Relaxed structures: P-6m2 MoP(10-10) on F-43m GaP(110)

6 cells of MoP(10-10) on 3 of GaP(110), with [1-210] along [1-1-2]; the film is strained by +3.1% and −1.3% in the plane and −0.1% along its normal. The learned potential PET-MAD placed the film on the substrate, for up to three pairs of terminations. DFT then relaxed up to 6 Å on each side of the interface, with the rest of the substrate held and the rest of the film rigid, and the same atoms of each slab alone.

The interface (30 Ga, 30 Mo and 60 P atoms), relaxed in r2SCAN+rVV10:
120
Lattice="3.8427 5.4344 0 -7.6854 5.4344 0 0 0 44.8" pbc="T T F"
P -0.006 1.202 6.659
P -3.849 6.637 6.659
P -0.006 6.637 6.659
Ga -1.927 2.338 7.259
Ga -5.77 7.773 7.259
Ga -1.927 7.773 7.259
Ga 0 0.001 8.709
Ga -3.843 5.435 8.709
Ga -0.001 5.435 8.709
P -5.766 4.078 8.795
P -1.923 4.078 8.795
P 1.919 4.078 8.795
P -0.001 1.336 10.686
Ga -1.92 2.704 10.723
P -3.843 6.77 10.686
P -0.001 6.77 10.686
Ga -5.763 8.138 10.723
Ga -1.92 8.138 10.723
Ga 0 0 12.622
P -5.764 4.076 12.622
P -1.921 4.076 12.622
P 1.921 4.076 12.622
Ga -3.843 5.434 12.622
Ga 0 5.434 12.622
P 0 1.359 14.543
Ga -1.921 2.717 14.543
Ga 1.921 2.717 14.543
P -3.843 6.793 14.543
P 0 6.793 14.543
Ga -1.921 8.152 14.543
Ga 0 0 16.465
P -5.764 4.076 16.465
P -1.921 4.076 16.465
P 1.921 4.076 16.465
Ga -3.843 5.434 16.465
Ga 0 5.434 16.465
P 0 1.359 18.386
Ga -1.921 2.717 18.386
Ga 1.921 2.717 18.386
P -3.843 6.793 18.386
P 0 6.793 18.386
Ga -1.921 8.152 18.386
P -1.963 4.038 20.3
P -5.721 4.118 20.313
P 1.911 4.085 20.31
Ga -0.048 5.399 20.298
Ga -3.812 5.473 20.303
Ga -3.836 10.855 20.292
Ga -2.032 2.579 22.145
P -3.748 6.945 22.147
P -0.02 1.388 22.168
Ga -5.76 8.132 22.215
P -0.102 6.67 22.274
Ga -1.822 8.268 22.285
Ga -0.009 0.093 24.086
P -2.156 3.827 24.076
P 1.925 4.097 24.11
P -5.597 4.436 24.108
Ga -0.187 5.15 24.107
Ga -3.611 5.752 24.123
P -2.478 2.748 26.127
P -3.21 7.08 26.151
P 0.037 0.851 26.29
P 1.899 3.554 26.269
P -5.208 4.432 26.318
P -0.586 5.423 26.397
Mo -2.917 4.872 27.345
Mo 1.664 5.907 27.347
Mo -5.425 6.745 27.329
Mo -0.915 7.68 27.317
Mo -3.577 9.362 27.339
Mo -0.326 3.085 27.354
P 0.982 2.206 29.179
P -1.595 4.024 29.182
P 2.898 4.915 29.169
P -4.152 5.826 29.177
P 0.342 6.755 29.167
P -2.238 8.531 29.16
Mo -1.268 1.754 30.076
Mo -3.835 3.561 30.076
Mo 0.657 4.475 30.073
Mo -6.393 5.374 30.074
Mo -1.905 6.289 30.075
Mo -4.471 8.088 30.083
P 0.012 0.846 31.945
P -2.55 2.658 31.945
P 1.933 3.563 31.945
P -5.112 4.469 31.945
P -0.628 5.375 31.945
P -3.19 7.186 31.945
Mo -0.31 3.11 32.863
Mo -2.871 4.922 32.863
Mo 1.612 5.828 32.863
Mo -5.433 6.733 32.863
Mo -0.95 7.639 32.863
Mo -3.512 9.451 32.863
P 0.97 2.205 34.738
P -1.592 4.016 34.738
P 2.891 4.922 34.738
P -4.154 5.828 34.738
P 0.329 6.734 34.738
P -2.233 8.545 34.738
Mo -1.272 1.75 35.65
Mo -3.834 3.562 35.65
Mo 0.649 4.467 35.65
Mo -6.396 5.373 35.65
Mo -1.913 6.279 35.65
Mo -4.475 8.09 35.65
P 0.008 0.843 37.564
P -2.554 2.654 37.564
P 1.929 3.56 37.564
P -5.116 4.466 37.564
P -0.633 5.371 37.564
P -3.195 7.183 37.564
Mo -0.312 3.106 38.232
Mo -2.874 4.918 38.232
Mo 1.609 5.824 38.232
Mo -5.436 6.729 38.232
Mo -0.953 7.635 38.232
Mo -3.515 9.447 38.232

The strained slab of P-6m2 MoP(10-10) alone (30 Mo and 30 P atoms), relaxed in r2SCAN+rVV10:
60
Lattice="3.8427 5.4344 0 -7.6854 5.4344 0 0 0 25.6" pbc="T T F"
P 0.006 0.872 6.84
P -2.556 2.683 6.841
P 1.927 3.589 6.84
P -5.118 4.495 6.841
P -0.634 5.401 6.841
P -3.196 7.212 6.841
Mo -0.313 3.136 7.844
Mo -2.875 4.947 7.844
Mo 1.608 5.853 7.844
Mo -5.437 6.759 7.844
Mo -0.954 7.665 7.844
Mo -3.516 9.476 7.844
P 0.967 2.23 9.677
P -1.595 4.042 9.677
P 2.888 4.947 9.677
P -4.157 5.853 9.677
P 0.326 6.759 9.677
P -2.235 8.57 9.677
Mo -1.275 1.777 10.581
Mo -3.836 3.589 10.581
Mo 0.647 4.495 10.581
Mo -6.398 5.4 10.581
Mo -1.915 6.306 10.581
Mo -4.477 8.117 10.581
P 0.007 0.872 12.446
P -2.555 2.684 12.446
P 1.928 3.589 12.446
P -5.117 4.495 12.446
P -0.633 5.401 12.446
P -3.195 7.212 12.446
Mo -0.315 3.136 13.364
Mo -2.877 4.948 13.364
Mo 1.607 5.854 13.364
Mo -5.438 6.759 13.364
Mo -0.955 7.665 13.364
Mo -3.517 9.477 13.364
P 0.964 2.231 15.239
P -1.597 4.042 15.239
P 2.886 4.948 15.239
P -4.159 5.854 15.239
P 0.324 6.76 15.239
P -2.238 8.571 15.239
Mo -1.278 1.776 16.151
Mo -3.839 3.588 16.151
Mo 0.644 4.493 16.151
Mo -6.401 5.399 16.151
Mo -1.918 6.305 16.151
Mo -4.48 8.116 16.151
P 0.003 0.869 18.065
P -2.559 2.68 18.065
P 1.924 3.586 18.065
P -5.121 4.492 18.065
P -0.638 5.397 18.065
P -3.2 7.209 18.065
Mo -0.317 3.132 18.733
Mo -2.879 4.944 18.733
Mo 1.604 5.85 18.733
Mo -5.441 6.755 18.733
Mo -0.958 7.661 18.733
Mo -3.52 9.473 18.733
